Relaxed structures from a DFT study of an adlayer of NH2 on Si-terminated TaSi2(10-12)

They can include metastable forms and reference structures, such as a clean host or a free molecule. Learned potentials proposed many of the starting structures, and made any amorphous part.

A slab (H48N24Si60Ta27), relaxed in rev-vdW-DF2 with the first 45 atoms held:
159
Lattice="14.3049 0 0 -4.6427 10.6756 0 0 0 25" pbc="T T F"
Si 10.787 1.638 6
Si 6.519 2.264 6.038
Si -0.298 5.197 6
Si 9.74 5.822 6.038
Si 2.923 8.755 6
Si -1.344 9.381 6.038
Si 13.721 0.529 6.488
Si 2.636 4.087 6.488
Si 5.857 7.646 6.488
Ta 8.317 0.564 6.88
Si 4.068 1.101 6.86
Ta 11.538 4.123 6.88
Si 7.289 4.66 6.86
Ta 0.454 7.681 6.88
Si 10.509 8.218 6.86
Ta 0.257 3.004 7.31
Ta 3.478 6.563 7.31
Ta 6.698 10.121 7.31
Ta 1.67 0.107 7.74
Ta 4.891 3.665 7.74
Ta 8.112 7.224 7.74
Si 9.069 3.049 7.759
Si -2.015 6.607 7.759
Si 1.205 10.166 7.759
Si 12.182 1.921 8.132
Si 1.098 5.48 8.132
Si 4.319 9.038 8.132
Si 6.761 2.045 8.581
Si 2.493 2.671 8.62
Si 9.981 5.604 8.581
Si 5.714 6.229 8.62
Si -1.103 9.162 8.581
Si 8.935 9.788 8.62
Si 9.695 0.936 9.069
Si -1.389 4.494 9.069
Si 1.831 8.053 9.069
Si 0.042 1.508 9.442
Si 3.263 5.067 9.442
Si 6.483 8.625 9.442
Ta 4.291 0.971 9.461
Ta 7.512 4.53 9.461
Ta 10.733 8.088 9.461
Ta 10.536 3.411 9.891
Ta -0.548 6.97 9.891
Ta 2.672 10.528 9.891
Ta 11.917 0.507 10.191
Ta 0.841 4.087 10.284
Si 8.281 6.954 10.34
Ta 4.076 7.626 10.32
Si 5.057 3.404 10.37
Si -2.836 10.563 10.4
Si 8.167 2.29 10.817
Si 11.361 5.876 10.752
Si 0.264 9.426 10.769
Si 2.783 2.397 11.08
Si 6.046 5.964 11.073
Si 9.148 9.57 11.129
Si 12.737 3.062 11.259
Si 1.695 6.624 11.296
Si 4.908 10.148 11.288
Si 5.717 1.226 11.702
Si 8.909 4.798 11.711
Si -2.151 8.461 11.697
Si 2.343 9.135 12.036
Ta 0.257 1.417 12.081
Ta 3.464 4.844 12.112
Si -0.894 5.616 12.066
Ta 6.771 8.425 12.098
Si 10.345 1.916 12.172
Ta 6.572 3.807 12.445
Ta 9.832 7.409 12.376
Ta 3.329 0.216 12.528
Si 12.205 0.268 12.609
Si 1.087 3.865 12.749
Si 4.487 7.233 12.766
Ta 11.172 4.407 12.942
Ta 0.119 7.929 12.949
Ta 8.043 0.742 12.992
H 4.974 2.642 13.354
Si -4.261 9.895 13.492
Si 2.697 2.465 13.591
Si 6.292 6.068 13.629
H 8.532 6.221 13.595
N 4.341 3.422 13.666
N 7.891 7.064 13.683
H 3.515 8.932 14.01
N -0.451 1.941 14.292
H 0.212 5.428 14.3
N 2.91 5.497 14.339
N 3.612 7.922 14.291
N 6.276 9.051 14.325
N -2.583 10.033 14.255
N 0.289 4.397 14.394
H 13.177 1.214 14.54
H 5.134 1.379 14.467
Si 1.984 7.075 14.503
H 8.093 7.602 14.537
H -2.077 9.178 14.492
N 4.434 0.643 14.561
Si -1.325 3.504 14.555
H 4.634 3.802 14.572
N 10.473 7.378 14.629
N 7.013 3.485 14.741
H 7.214 9.23 14.714
Si 0.618 9.739 14.732
Si 5.263 10.536 14.73
Si 8.525 2.503 14.818
N 9.794 3.846 14.806
H 3.832 5.659 14.764
Si -2.558 6.129 14.807
H 11.316 1.777 14.927
H 2.531 4.695 14.861
N -1.102 7.21 14.913
H 5.93 8.239 14.855
N 2.231 10.573 14.947
H 0.315 1.814 14.962
H 6.307 2.845 15.126
H 9.311 4.691 15.144
H 10.692 8.255 15.106
N 9.129 9.761 15.105
H -2.591 10.633 15.089
H 0.892 4.141 15.194
H 9.688 7.02 15.185
H 4.137 7.904 15.179
H 3.8 0.89 15.325
H 6.924 4.348 15.313
H 8.365 10.423 15.306
N 11.179 0.9 15.44
N 2.471 2.713 15.444
H 2.896 9.921 15.388
N 6.164 6.146 15.489
H -0.392 6.742 15.499
H -1.313 8.02 15.522
H 10.462 3.611 15.557
H 6.8 0.621 15.68
H 9.717 9.755 15.947
H 1.744 2.221 15.971
H 3.302 2.742 16.045
H 5.319 5.926 16.019
H 6.8 6.677 16.09
N 12.746 3.329 16.31
N 1.77 6.938 16.289
N 4.632 9.805 16.296
H 11.119 1.122 16.436
N -0.055 9.454 16.389
N 8.36 2.156 16.596
N 11.582 5.865 16.602
H -1.025 2.616 16.808
H 2.33 6.225 16.762
H 1.831 7.797 16.837
H -1.666 4.187 16.858
H 0.141 8.586 16.887
H 5.374 9.379 16.861
H 4.121 10.451 16.903
H 10.835 5.265 16.956
H 9.182 1.796 17.082
H 8.003 2.945 17.144
H -0.016 10.23 17.053
H -2.719 6.72 17.165

A slab (H48N24Si60Ta27), relaxed in rev-vdW-DF2 with the first 45 atoms held:
159
Lattice="14.3049 0 0 -4.6427 10.6756 0 0 0 25" pbc="T T F"
Si 10.787 1.638 6
Si 6.519 2.264 6.038
Si -0.298 5.197 6
Si 9.74 5.822 6.038
Si 2.923 8.755 6
Si -1.344 9.381 6.038
Si 13.721 0.529 6.488
Si 2.636 4.087 6.488
Si 5.857 7.646 6.488
Ta 8.317 0.564 6.88
Si 4.068 1.101 6.86
Ta 11.538 4.123 6.88
Si 7.289 4.66 6.86
Ta 0.454 7.681 6.88
Si 10.509 8.218 6.86
Ta 0.257 3.004 7.31
Ta 3.478 6.563 7.31
Ta 6.698 10.121 7.31
Ta 1.67 0.107 7.74
Ta 4.891 3.665 7.74
Ta 8.112 7.224 7.74
Si 9.069 3.049 7.759
Si -2.015 6.607 7.759
Si 1.205 10.166 7.759
Si 12.182 1.921 8.132
Si 1.098 5.48 8.132
Si 4.319 9.038 8.132
Si 6.761 2.045 8.581
Si 2.493 2.671 8.62
Si 9.981 5.604 8.581
Si 5.714 6.229 8.62
Si -1.103 9.162 8.581
Si 8.935 9.788 8.62
Si 9.695 0.936 9.069
Si -1.389 4.494 9.069
Si 1.831 8.053 9.069
Si 0.042 1.508 9.442
Si 3.263 5.067 9.442
Si 6.483 8.625 9.442
Ta 4.291 0.971 9.461
Ta 7.512 4.53 9.461
Ta 10.733 8.088 9.461
Ta 10.536 3.411 9.891
Ta -0.548 6.97 9.891
Ta 2.672 10.528 9.891
Ta 11.926 0.528 10.29
Si 5.066 3.391 10.349
Ta 0.848 4.072 10.316
Ta 4.053 7.644 10.291
Si 8.254 6.998 10.392
Si -2.821 10.521 10.359
Si 8.133 2.321 10.762
Si 11.348 5.859 10.769
Si 0.273 9.415 10.787
Si 2.805 2.401 11.065
Si 5.975 5.976 11.072
Si 9.231 9.512 11.079
Si 12.775 3.059 11.294
Si 1.695 6.594 11.293
Si 4.873 10.168 11.271
Si 5.686 1.234 11.708
Si 8.928 4.892 11.704
Si -2.16 8.347 11.686
Si -0.882 5.573 12.048
Ta 0.252 1.285 12.108
Si 10.196 2.056 12.066
Ta 3.572 4.87 12.114
Ta 6.683 8.481 12.09
Si 2.375 9.112 12.063
Ta 3.337 0.239 12.431
Ta 6.59 3.858 12.419
Ta 9.775 7.327 12.521
Si 12.18 0.264 12.749
Si 4.464 7.279 12.744
Si 1.221 3.699 12.761
Ta 7.955 0.833 12.938
Ta 11.205 4.37 12.954
Ta 0.142 7.878 12.97
H -2.86 9.754 13.368
Si 6.841 6.283 13.495
Si 3 2.485 13.593
H 5.253 2.594 13.566
Si 9.18 9.571 13.588
N 4.625 3.441 13.695
N -3.497 10.54 13.663
H 0.258 5.347 14.143
N 8.542 6.473 14.249
H 11.239 1.819 14.268
N -0.32 1.911 14.334
N 3.006 5.429 14.313
H 3.461 8.895 14.283
N 6.131 9.021 14.332
N 11.344 0.796 14.401
N 0.357 4.329 14.353
N 3.576 7.866 14.39
H -2.653 8.444 14.38
Si -1.276 3.464 14.523
H 8.998 5.606 14.542
Si 1.994 6.947 14.511
N 10.921 7.744 14.524
Si 5.108 10.522 14.53
H 1.427 0.248 14.571
H 4.787 3.868 14.613
N 7.196 3.75 14.684
H 3.91 5.651 14.741
Si -2.564 6.17 14.748
N 6.605 0.266 14.789
H 0.601 2.066 14.755
Si 8.535 2.554 14.81
H 5.788 8.173 14.806
H 7.01 9.21 14.813
Si 0.666 9.63 14.807
N -0.832 10.631 14.754
H 13.603 1.109 14.852
N 9.97 3.654 14.908
H 2.66 4.623 14.855
N -0.96 7.024 14.989
H 8.528 7.1 15.063
H -1.554 10.015 15.147
H 11.95 0.592 15.212
H 6.15 1.102 15.186
H 6.441 3.293 15.212
H 0.928 4.204 15.203
H 7.33 4.631 15.197
H 4.183 7.652 15.197
H 3.756 0.815 15.324
N 6.049 6.378 15.258
H 10.312 8.067 15.283
H 10.685 3.107 15.408
N 2.782 2.706 15.465
H -0.274 6.425 15.469
N 8.974 9.801 15.472
H 2.643 10.656 15.514
H 9.847 4.428 15.59
H 5.497 5.573 15.572
H -1.092 7.762 15.698
H 2.061 2.197 15.987
H 6.707 6.556 16.031
H 8.323 9.248 16.039
H 9.811 9.942 16.049
H 3.588 2.809 16.095
N 1.664 6.62 16.229
N 12.773 3.239 16.27
N 4.75 10.269 16.257
N 11.092 5.916 16.442
N 8.434 2.244 16.609
N 0.587 9.33 16.606
H 9.261 0.446 16.813
H -1.025 2.54 16.812
H 12.048 3.668 16.834
H 2.318 6.083 16.798
H 1.105 7.252 16.799
H 5.306 9.582 16.769
H 10.846 6.785 16.925
H 7.626 1.727 16.964
H 11.732 5.426 17.071
H 1.481 9.107 17.053
H 0.187 10.117 17.128
H 8.527 3.088 17.184

A slab (H48N24Si60Ta27), relaxed in rev-vdW-DF2 with the first 45 atoms held:
159
Lattice="14.3049 0 0 -4.6427 10.6756 0 0 0 25" pbc="T T F"
Si 10.787 1.638 6
Si 6.519 2.264 6.038
Si -0.298 5.197 6
Si 9.74 5.822 6.038
Si 2.923 8.755 6
Si -1.344 9.381 6.038
Si 13.721 0.529 6.488
Si 2.636 4.087 6.488
Si 5.857 7.646 6.488
Ta 8.317 0.564 6.88
Si 4.068 1.101 6.86
Ta 11.538 4.123 6.88
Si 7.289 4.66 6.86
Ta 0.454 7.681 6.88
Si 10.509 8.218 6.86
Ta 0.257 3.004 7.31
Ta 3.478 6.563 7.31
Ta 6.698 10.121 7.31
Ta 1.67 0.107 7.74
Ta 4.891 3.665 7.74
Ta 8.112 7.224 7.74
Si 9.069 3.049 7.759
Si -2.015 6.607 7.759
Si 1.205 10.166 7.759
Si 12.182 1.921 8.132
Si 1.098 5.48 8.132
Si 4.319 9.038 8.132
Si 6.761 2.045 8.581
Si 2.493 2.671 8.62
Si 9.981 5.604 8.581
Si 5.714 6.229 8.62
Si -1.103 9.162 8.581
Si 8.935 9.788 8.62
Si 9.695 0.936 9.069
Si -1.389 4.494 9.069
Si 1.831 8.053 9.069
Si 0.042 1.508 9.442
Si 3.263 5.067 9.442
Si 6.483 8.625 9.442
Ta 4.291 0.971 9.461
Ta 7.512 4.53 9.461
Ta 10.733 8.088 9.461
Ta 10.536 3.411 9.891
Ta -0.548 6.97 9.891
Ta 2.672 10.528 9.891
Ta 11.926 0.531 10.286
Si 5.068 3.397 10.345
Ta 0.853 4.073 10.319
Ta 4.055 7.646 10.298
Si 8.269 6.981 10.388
Si -2.818 10.518 10.356
Si 8.147 2.329 10.764
Si 11.351 5.86 10.763
Si 0.271 9.416 10.785
Si 2.809 2.402 11.07
Si 5.991 5.988 11.084
Si 9.207 9.498 11.075
Si 12.783 3.055 11.277
Si 1.699 6.606 11.298
Si 4.882 10.192 11.275
Si 5.681 1.246 11.676
Si 8.924 4.887 11.716
Si -2.155 8.323 11.682
Ta 0.234 1.257 12.107
Si 10.219 2.03 12.075
Ta 3.577 4.876 12.105
Si -0.87 5.573 12.052
Ta 6.664 8.511 12.083
Si 2.37 9.111 12.052
Ta 3.318 0.226 12.438
Ta 6.594 3.871 12.408
Ta 9.785 7.305 12.505
Si 12.17 0.274 12.75
Si 1.215 3.678 12.765
Si 4.486 7.288 12.757
Ta 7.908 0.839 12.923
Ta 11.217 4.372 12.933
Ta 0.141 7.885 12.971
H -2.889 9.706 13.294
H 5.232 2.654 13.443
Si 3 2.464 13.605
Si 6.788 6.337 13.554
Si 9.153 9.541 13.592
N -3.495 10.51 13.605
N 4.596 3.477 13.661
H 3.315 8.785 14.114
H 0.212 5.312 14.199
N -0.3 1.865 14.33
N 2.963 5.38 14.29
N 8.492 6.542 14.268
N 3.548 7.807 14.348
Si 5.872 9.585 14.324
N 11.35 0.585 14.43
H 5.601 1.259 14.366
H 10.717 1.392 14.364
N 0.33 4.292 14.376
H -2.706 8.441 14.376
H 1.43 0.189 14.522
Si -1.296 3.388 14.498
Si 1.974 6.891 14.501
N 10.907 7.705 14.516
N 6.294 0.551 14.631
H 4.805 3.867 14.584
H 0.62 2.04 14.746
Si 8.56 2.619 14.678
N 7.162 3.719 14.719
H 3.856 5.62 14.732
H 8.928 5.698 14.651
Si -2.534 6.153 14.733
N 4.282 10.42 14.713
H 13.658 1.034 14.835
N 9.972 3.725 14.825
H 2.636 4.563 14.828
Si 0.65 9.689 14.763
N -0.969 10.506 14.799
N -0.957 7.069 15.014
H 8.448 7.246 15.018
H -1.643 9.81 15.136
H 11.971 0.676 15.243
H 6.439 3.188 15.222
H 0.899 4.143 15.223
H 7.237 4.598 15.241
H 4.19 7.698 15.151
H 10.696 3.141 15.269
N 6 6.266 15.303
H 10.272 7.996 15.267
H 3.634 9.842 15.258
H 9.192 0.446 15.426
H 3.549 0.657 15.404
N 8.99 9.773 15.396
N 2.804 2.699 15.483
H 9.878 4.468 15.546
H 5.418 5.453 15.528
H 6.641 0.801 15.565
H -0.246 6.561 15.568
H -1.222 7.818 15.669
H 8.145 9.406 15.868
H 2.076 2.197 16.003
N 6.272 9.036 15.988
H 9.799 9.785 16.021
H 3.631 2.734 16.094
H 6.698 6.291 16.059
H 6.027 8.053 16.139
N 12.676 3.118 16.229
N 1.719 6.619 16.267
N 8.729 2.02 16.405
N 11.141 5.878 16.436
N 1.03 9.473 16.527
H 2.295 5.887 16.686
H 5.86 9.61 16.731
H -1.076 2.482 16.803
H 12.021 3.643 16.799
H 1.788 7.454 16.85
H 8.02 1.45 16.872
H 10.827 6.727 16.916
H 0.493 8.74 16.997
H 9.096 2.684 17.091
H 11.813 5.434 17.066
H 0.898 10.321 17.09
